Relaxed point defects in Ga2O3 (Pna21)

Each is one defect in a periodic cell, named by the atoms that it adds and removes. Nearby atoms may have rearranged, and its site needn't be the most stable one. Unless it was free, the lattice is the bulk crystal's, which may come from another functional.

One interstitial H atom (Ga32HO48, charge +1), loosely relaxed in r2SCAN:
81
Lattice="5.0427 8.6721 0 5.0427 -8.6721 0 5.0427 0 -9.2852" pbc="T T T"
Ga 11.028 -2.94 -9.221
Ga 8.494 -1.407 -9.213
Ga 13.548 -1.408 -9.205
Ga 11.02 5.72 -9.217
O 9.967 -4.228 -8.073
O 7.679 -2.828 -8.129
O 10.197 -1.52 -8.14
O 7.418 -0.119 -8.073
O 9.972 4.386 -8.111
O 10.195 -7.22 -8.022
O 12.692 -2.75 -8.041
O 12.505 -0.116 -8.031
O 10.192 1.414 -8.016
O 7.681 2.87 -8.029
O 12.7 2.882 -8.046
O 10.146 7.053 -8.039
Ga 8.467 -7.342 -7.47
Ga 8.458 1.289 -7.463
Ga 5.949 3.026 -7.481
Ga 10.981 2.985 -7.456
Ga 11.58 -1.331 -6.705
Ga 9.163 5.596 -6.727
Ga 9.104 -3.049 -6.641
Ga 6.589 -1.335 -6.636
O 8.323 -1.49 -5.867
O 5.793 -2.877 -5.844
O 10.838 -2.869 -5.848
O 8.284 7.126 -5.675
O 8.332 -7.306 -5.612
O 8.313 -4.371 -5.574
O 5.811 0.015 -5.578
O 8.353 1.374 -5.608
O 5.801 2.934 -5.627
O 10.855 2.94 -5.607
O 8.329 4.331 -5.585
O 10.859 -0.021 -5.543
H 7.957 6.6 -4.848
Ga 6.661 -4.077 -4.691
Ga 9.182 -0.294 -4.704
Ga 6.639 4.537 -4.719
Ga 9.129 -5.735 -4.581
Ga 4.204 -0.153 -4.618
Ga 6.641 1.402 -4.599
Ga 11.65 1.395 -4.579
Ga 9.143 2.943 -4.585
O 7.424 -5.84 -3.496
O 4.897 1.486 -3.514
O 9.953 1.531 -3.47
O 7.403 2.871 -3.527
O 7.514 5.916 -3.545
O 5.141 -4.438 -3.424
O 7.448 -2.89 -3.377
O 9.949 -1.455 -3.351
O 4.947 -1.428 -3.368
O 2.622 0.122 -3.405
O 7.682 0.12 -3.429
O 5.154 4.228 -3.426
Ga 4.161 -3.002 -2.807
Ga 9.168 -3.037 -2.802
Ga 6.68 -1.31 -2.814
Ga 6.621 7.393 -2.787
Ga 6.002 -5.636 -2.016
Ga 3.495 1.297 -1.995
Ga 8.56 1.281 -1.988
Ga 6.043 3.033 -2.004
O 4.28 -5.824 -1.213
O 1.773 1.508 -1.214
O 6.818 1.475 -1.227
O 4.315 2.829 -1.239
O 4.259 -2.954 -0.966
O 6.794 -1.378 -0.954
O 6.829 4.4 -0.985
O 6.808 -4.321 -0.908
O 1.713 -1.381 -0.945
O 4.271 -0.028 -0.916
O 9.342 -0.033 -0.891
O 4.24 5.695 -0.94
Ga 3.418 -4.608 -0.062
Ga 0.915 0.323 -0.064
Ga 5.943 0.269 -0.065
Ga 3.431 3.997 -0.093

One interstitial H atom (Ga32HO48, charge -1), loosely relaxed in r2SCAN:
81
Lattice="5.0427 8.6721 0 5.0427 -8.6721 0 5.0427 0 -9.2852" pbc="T T T"
Ga 11.037 -2.983 -9.211
Ga 8.522 -1.429 -9.244
Ga 13.529 -1.38 -9.232
Ga 11.036 5.728 -9.24
O 10.025 -7.173 -8.229
O 7.711 -2.878 -8.157
O 10.226 7.184 -8.172
O 10.004 -4.3 -8.056
O 12.721 -2.749 -8.106
O 10.202 -1.572 -8.119
O 7.482 -0.199 -8.148
O 12.447 -0.083 -8.077
O 7.741 3.072 -8.078
O 9.979 4.478 -8.097
O 10.064 1.425 -8
O 12.623 2.898 -8.006
Ga 8.401 -7.327 -7.464
Ga 10.88 2.991 -7.473
Ga 8.272 1.38 -7.417
Ga 6 2.879 -7.448
H 6.718 1.472 -6.883
Ga 9.147 -3.054 -6.679
Ga 6.601 -1.308 -6.681
Ga 11.653 -1.323 -6.666
Ga 9.098 5.623 -6.661
O 5.796 -2.851 -5.901
O 8.329 -1.502 -5.898
O 8.343 7.197 -5.873
O 10.853 -2.842 -5.846
O 8.361 -7.296 -5.61
O 8.335 -4.341 -5.551
O 5.784 3.018 -5.556
O 10.882 2.962 -5.605
O 8.339 4.304 -5.552
O 5.827 -0.035 -5.516
O 10.887 -0.001 -5.539
O 8.489 1.372 -5.501
Ga 6.666 -4.028 -4.728
Ga 4.152 -0.282 -4.692
Ga 9.191 -0.318 -4.743
Ga 6.66 4.608 -4.706
Ga 9.146 -5.728 -4.555
Ga 6.658 1.42 -4.637
Ga 11.676 1.409 -4.575
Ga 9.18 2.943 -4.535
O 7.473 -5.871 -3.47
O 4.933 1.508 -3.49
O 7.442 2.813 -3.478
O 5.185 -4.414 -3.448
O 7.456 -2.837 -3.417
O 4.926 -1.463 -3.37
O 9.983 -1.456 -3.41
O 2.642 0.104 -3.426
O 7.704 0.115 -3.425
O 10.054 1.599 -3.383
O 5.157 4.248 -3.403
O 7.474 5.782 -3.402
Ga 6.668 7.346 -2.851
Ga 4.148 -3.037 -2.802
Ga 9.17 -3.007 -2.838
Ga 6.652 -1.281 -2.812
Ga 5.99 -5.687 -2.015
Ga 3.495 1.3 -2.006
Ga 8.537 1.309 -1.994
Ga 6.038 3.017 -2.021
O 4.24 -5.774 -1.251
O 1.785 1.481 -1.166
O 6.806 1.472 -1.196
O 4.319 2.831 -1.232
O 6.808 -4.295 -1.005
O 4.276 -2.973 -0.957
O 1.747 -1.418 -1.007
O 6.77 -1.38 -0.96
O 4.296 -0.054 -0.968
O 9.329 -0.072 -0.996
O 4.252 5.72 -0.981
O 6.808 4.352 -0.945
Ga 3.439 4.075 -0.153
Ga 0.885 0.227 -0.066
Ga 3.408 -4.623 -0.014
Ga 5.897 0.291 -0.038

One interstitial H atom (Ga32HO48, charge +1), loosely relaxed in HSE06:
81
Lattice="5.0427 8.6721 0 5.0427 -8.6721 0 5.0427 0 -9.2852" pbc="T T T"
Ga 11.025 -2.939 -9.222
Ga 8.49 -1.411 -9.214
Ga 13.548 -1.413 -9.2
Ga 11.019 5.718 -9.213
O 9.965 -4.233 -8.075
O 7.684 -2.823 -8.131
O 10.202 -1.525 -8.146
O 7.417 -0.113 -8.069
O 9.963 4.376 -8.104
O 10.186 -7.217 -8.023
O 12.7 -2.745 -8.043
O 12.501 -0.112 -8.025
O 10.182 1.419 -8.027
O 7.668 2.866 -8.037
O 12.698 2.875 -8.04
O 10.152 7.045 -8.042
Ga 8.464 -7.344 -7.464
Ga 8.454 1.296 -7.468
Ga 5.942 3.024 -7.484
Ga 10.98 2.977 -7.46
Ga 11.571 -1.325 -6.71
Ga 9.164 5.587 -6.728
Ga 9.105 -3.05 -6.636
Ga 6.588 -1.335 -6.628
O 5.794 -2.88 -5.85
O 10.841 -2.866 -5.857
O 8.324 -1.49 -5.872
O 8.287 7.136 -5.669
O 8.334 -7.304 -5.612
O 8.318 -4.364 -5.56
O 5.814 0.015 -5.569
O 8.353 1.377 -5.618
O 5.803 2.941 -5.633
O 10.855 2.94 -5.615
O 8.329 4.333 -5.579
O 10.855 -0.016 -5.544
H 7.968 6.613 -4.875
Ga 6.665 -4.068 -4.689
Ga 9.184 -0.298 -4.707
Ga 6.638 4.543 -4.722
Ga 9.128 -5.734 -4.579
Ga 4.213 -0.14 -4.602
Ga 6.651 1.405 -4.607
Ga 11.649 1.397 -4.58
Ga 9.145 2.946 -4.587
O 7.418 -5.845 -3.501
O 4.893 1.485 -3.523
O 9.945 1.538 -3.477
O 7.397 2.862 -3.532
O 7.516 5.903 -3.521
O 5.146 -4.428 -3.423
O 7.46 -2.883 -3.375
O 9.965 -1.456 -3.358
O 4.958 -1.427 -3.364
O 2.618 0.119 -3.399
O 7.688 0.116 -3.427
O 5.155 4.23 -3.424
Ga 4.163 -2.997 -2.81
Ga 9.18 -3.03 -2.807
Ga 6.688 -1.31 -2.813
Ga 6.633 7.384 -2.788
Ga 5.999 -5.631 -2.012
Ga 3.483 1.293 -1.988
Ga 8.562 1.279 -1.98
Ga 6.044 3.033 -2
O 4.306 2.826 -1.252
O 4.28 -5.825 -1.217
O 1.763 1.507 -1.219
O 6.816 1.472 -1.233
O 4.259 -2.956 -0.972
O 6.797 -1.375 -0.956
O 6.816 4.376 -0.951
O 6.806 -4.322 -0.899
O 1.712 -1.387 -0.947
O 4.264 -0.027 -0.908
O 9.339 -0.031 -0.875
O 4.244 5.694 -0.947
Ga 3.418 -4.619 -0.063
Ga 0.915 0.327 -0.062
Ga 5.939 0.274 -0.074
Ga 3.43 3.99 -0.1

One interstitial H atom (Ga32HO48, atomic moments summing to 0.8 μB), loosely relaxed in HSE06:
81
Lattice="5.0427 8.6721 0 5.0427 -8.6721 0 5.0427 0 -9.2852" pbc="T T T"
Ga 11.041 -2.932 -9.233
Ga 8.508 -1.409 -9.245
Ga 13.537 -1.388 -9.235
Ga 10.999 5.776 -9.195
O 7.703 -2.911 -8.24
O 10.001 -4.229 -8.069
O 12.759 -2.821 -8.148
O 10.2 -1.546 -8.126
O 7.443 -0.123 -8.083
O 12.483 -0.1 -8.075
O 12.687 2.893 -8.095
O 10.011 4.435 -8.129
O 10.202 7.174 -8.116
O 10.184 -7.208 -8.036
O 10.194 1.443 -8.034
O 7.687 2.881 -8.033
Ga 8.453 -7.338 -7.493
Ga 8.467 1.301 -7.489
Ga 5.961 3.016 -7.48
Ga 10.978 3.011 -7.472
Ga 9.135 -3.025 -6.657
Ga 9.099 5.657 -6.665
Ga 6.565 -1.269 -6.634
Ga 11.621 -1.288 -6.645
O 5.79 -2.837 -5.896
O 8.306 -1.489 -5.901
O 10.851 -2.841 -5.85
O 8.295 7.178 -5.847
O 8.343 -7.286 -5.629
O 8.314 -4.347 -5.594
O 5.786 0.045 -5.566
O 10.836 0.032 -5.561
O 8.349 1.378 -5.635
O 5.817 2.962 -5.632
O 10.868 2.968 -5.626
O 8.33 4.343 -5.555
Ga 6.663 -4.025 -4.738
Ga 4.123 -0.277 -4.738
Ga 9.173 -0.292 -4.729
Ga 6.655 4.596 -4.721
Ga 9.125 -5.727 -4.607
Ga 6.638 1.413 -4.619
Ga 11.654 1.416 -4.588
Ga 9.147 2.943 -4.596
O 7.45 -5.884 -3.487
O 5.179 -4.424 -3.457
O 7.687 0.119 -3.452
O 4.942 1.581 -3.463
O 9.956 1.563 -3.48
O 7.421 2.827 -3.524
O 5.136 4.243 -3.457
O 7.455 -2.864 -3.404
O 9.982 -1.45 -3.404
O 4.95 -1.418 -3.412
O 2.644 0.099 -3.445
O 7.439 5.714 -3.235
Ga 4.208 -2.989 -2.857
Ga 9.176 -3.012 -2.835
Ga 6.677 -1.291 -2.833
Ga 6.652 7.384 -2.829
Ga 5.911 2.873 -2.129
Ga 6.001 -5.635 -2.021
Ga 3.445 1.308 -2.004
Ga 8.545 1.323 -2.007
H 7.068 4.929 -1.944
O 4.267 -5.784 -1.231
O 1.732 1.482 -1.227
O 6.807 1.48 -1.232
O 4.264 2.842 -1.216
O 6.803 4.394 -1.13
O 4.284 -2.956 -0.999
O 1.729 -1.387 -0.976
O 6.779 -1.372 -0.977
O 4.275 5.726 -0.983
O 6.802 -4.317 -0.934
O 4.268 -0.013 -0.929
O 9.316 -0.007 -0.923
Ga 0.887 0.288 -0.061
Ga 5.935 0.285 -0.076
Ga 3.417 4.063 -0.075
Ga 3.465 -4.582 -0.035

One interstitial H atom (Ga32HO48, charge -1), relaxed in HSE06:
81
Lattice="5.0427 8.6721 0 5.0427 -8.6721 0 5.0427 0 -9.2852" pbc="T T T"
Ga 11.031 -2.981 -9.211
Ga 8.521 -1.424 -9.241
Ga 13.524 -1.382 -9.232
Ga 11.038 5.729 -9.239
O 10.037 -7.191 -8.197
O 7.717 -2.877 -8.161
O 10.232 7.181 -8.175
O 10.003 -4.305 -8.057
O 12.724 -2.741 -8.109
O 10.205 -1.575 -8.122
O 7.483 -0.192 -8.142
O 12.442 -0.077 -8.074
O 7.738 3.061 -8.098
O 9.986 4.476 -8.091
O 10.07 1.439 -8
O 12.625 2.894 -8.012
Ga 8.4 -7.326 -7.468
Ga 6.005 2.881 -7.451
Ga 10.891 2.997 -7.471
Ga 8.285 1.382 -7.42
H 6.733 1.454 -6.848
Ga 9.147 -3.059 -6.676
Ga 6.601 -1.306 -6.674
Ga 11.655 -1.32 -6.661
Ga 9.098 5.622 -6.657
O 5.797 -2.847 -5.9
O 10.853 -2.841 -5.853
O 8.328 -1.507 -5.897
O 8.346 7.195 -5.874
O 8.355 -7.296 -5.619
O 5.782 3.02 -5.561
O 10.88 2.965 -5.609
O 8.336 4.304 -5.553
O 8.331 -4.338 -5.545
O 5.828 -0.034 -5.512
O 10.886 -0.004 -5.531
O 8.492 1.366 -5.501
Ga 6.665 -4.023 -4.73
Ga 4.152 -0.282 -4.696
Ga 9.191 -0.323 -4.745
Ga 6.66 4.612 -4.711
Ga 9.145 -5.728 -4.557
Ga 6.656 1.418 -4.634
Ga 11.675 1.408 -4.575
Ga 9.178 2.943 -4.542
O 7.469 -5.879 -3.476
O 4.926 1.51 -3.499
O 7.436 2.807 -3.483
O 5.18 -4.408 -3.448
O 7.461 -2.842 -3.411
O 4.939 -1.458 -3.374
O 9.99 -1.456 -3.406
O 2.643 0.095 -3.428
O 7.703 0.105 -3.421
O 10.049 1.61 -3.385
O 5.157 4.256 -3.405
O 7.48 5.785 -3.405
Ga 6.672 7.343 -2.852
Ga 4.152 -3.025 -2.81
Ga 9.174 -3.005 -2.837
Ga 6.659 -1.288 -2.81
Ga 5.986 -5.688 -2.011
Ga 3.492 1.3 -2.008
Ga 8.53 1.305 -1.992
Ga 6.034 3.021 -2.02
O 4.241 -5.787 -1.241
O 1.777 1.472 -1.18
O 6.799 1.473 -1.204
O 4.311 2.836 -1.249
O 6.798 -4.298 -0.996
O 4.274 -2.968 -0.968
O 1.745 -1.417 -1.012
O 6.771 -1.38 -0.963
O 9.32 -0.062 -0.976
O 4.29 -0.041 -0.951
O 4.248 5.716 -0.983
O 6.803 4.348 -0.937
Ga 3.438 4.07 -0.159
Ga 0.883 0.23 -0.065
Ga 3.407 -4.624 -0.02
Ga 5.896 0.303 -0.04
